Relaxed point defects in Cu2MgSiSe3S (Cm)

Each is one defect in a periodic cell, named by the atoms that it adds and removes. Nearby atoms may have rearranged, and its site needn't be the most stable one. Unless it was free, the lattice is the bulk crystal's, which may come from another functional.

P in place of one Se atom (Cu24Mg12PS12Se35Si12, charge -1), relaxed in r2SCAN:
96
Lattice="-11.9392 0 -5.3348 0.1111 -7.9372 10.7021 0.1111 7.9372 10.7021" pbc="T T T"
Mg -9.84 0.001 -2.86
Se -9.907 -2.145 -1.364
Se -9.909 2.145 -1.359
Cu -7.913 -1.869 -0.006
Cu -7.911 1.877 -0.007
Se -11.66 0.001 1.217
Se -3.716 0 1.203
S -8.098 0.002 1.274
S -0.135 0.002 1.293
Mg -9.911 -3.984 2.546
Mg -5.952 0.001 2.511
Mg -9.914 3.984 2.547
Si -9.81 -0.002 2.586
Si -1.868 -0.002 2.571
Se -9.819 -6.111 3.987
Se -5.88 -2.13 3.966
Se -9.846 -1.827 3.978
Se -1.922 -1.821 3.973
Se -9.843 1.826 3.976
Se -1.921 1.821 3.971
Se -5.881 2.129 3.97
Se -9.825 6.109 3.989
Cu -11.808 -6.068 5.367
Cu -7.867 -2.098 5.359
Cu 0.054 -2.103 5.35
Cu -3.908 -1.87 5.358
Cu -3.907 1.873 5.357
Cu -7.868 2.106 5.362
Cu 0.052 2.106 5.353
Cu -11.816 6.077 5.369
Cu -7.853 -5.976 5.502
Cu -7.861 5.987 5.498
Se -11.601 -3.966 6.577
S -8.049 -3.974 6.626
Se -3.684 -3.972 6.562
S -0.114 -3.969 6.632
Se -7.644 0.002 6.563
S -4.076 0 6.637
Se -11.604 3.97 6.575
S -8.05 3.977 6.627
Se -3.685 3.973 6.561
S -0.116 3.97 6.631
Mg -5.924 -4.015 7.9
Si -1.84 -3.974 7.934
Mg -9.865 0 7.902
Si -5.801 -0.003 7.94
Mg -1.941 0 7.887
Si -9.753 3.974 7.95
Mg -5.925 4.017 7.9
Si -1.842 3.967 7.933
Si -9.75 -3.979 7.951
Se -5.814 -6.13 9.324
Se -1.855 -5.788 9.33
Se -9.787 -2.141 9.334
Se -1.868 -2.141 9.321
Se -5.828 -1.834 9.319
Se -5.826 1.832 9.316
Se -9.787 2.14 9.335
Se -1.868 2.138 9.323
Se -1.855 5.786 9.327
Se -5.817 6.131 9.325
Cu -3.855 -5.842 10.697
Cu -3.854 -2.096 10.712
Cu -7.81 -1.864 10.717
Cu 0.111 -1.87 10.704
Cu -7.808 1.867 10.716
Cu 0.112 1.873 10.702
Cu -3.855 2.101 10.711
Cu -3.855 5.847 10.693
Se -7.58 -3.967 11.918
Se -11.552 0.003 11.932
Se -3.652 0.002 11.931
Se -7.579 3.971 11.914
S -4.009 -3.976 11.982
S -7.974 -0.001 12.006
S -0.063 0 11.979
S -4.008 3.978 11.98
Mg -1.883 -3.971 13.239
Mg -1.885 3.971 13.241
Si -5.731 -3.967 13.293
Si -9.705 -0.002 13.312
Mg -5.867 -0.001 13.328
Si -1.79 -0.004 13.283
Si -5.732 3.962 13.291
Se -5.794 -2.174 14.708
Se -1.814 -1.827 14.672
Se -1.814 1.823 14.67
Se -5.794 2.171 14.708
Cu 0.165 -2.094 16.054
Cu -3.806 -1.851 16.063
Cu -3.805 1.854 16.062
Cu 0.165 2.1 16.054
P -7.523 0.002 17.239
S -3.953 0 17.36
Si -5.803 -0.002 18.551
Mg -1.852 0.001 18.598
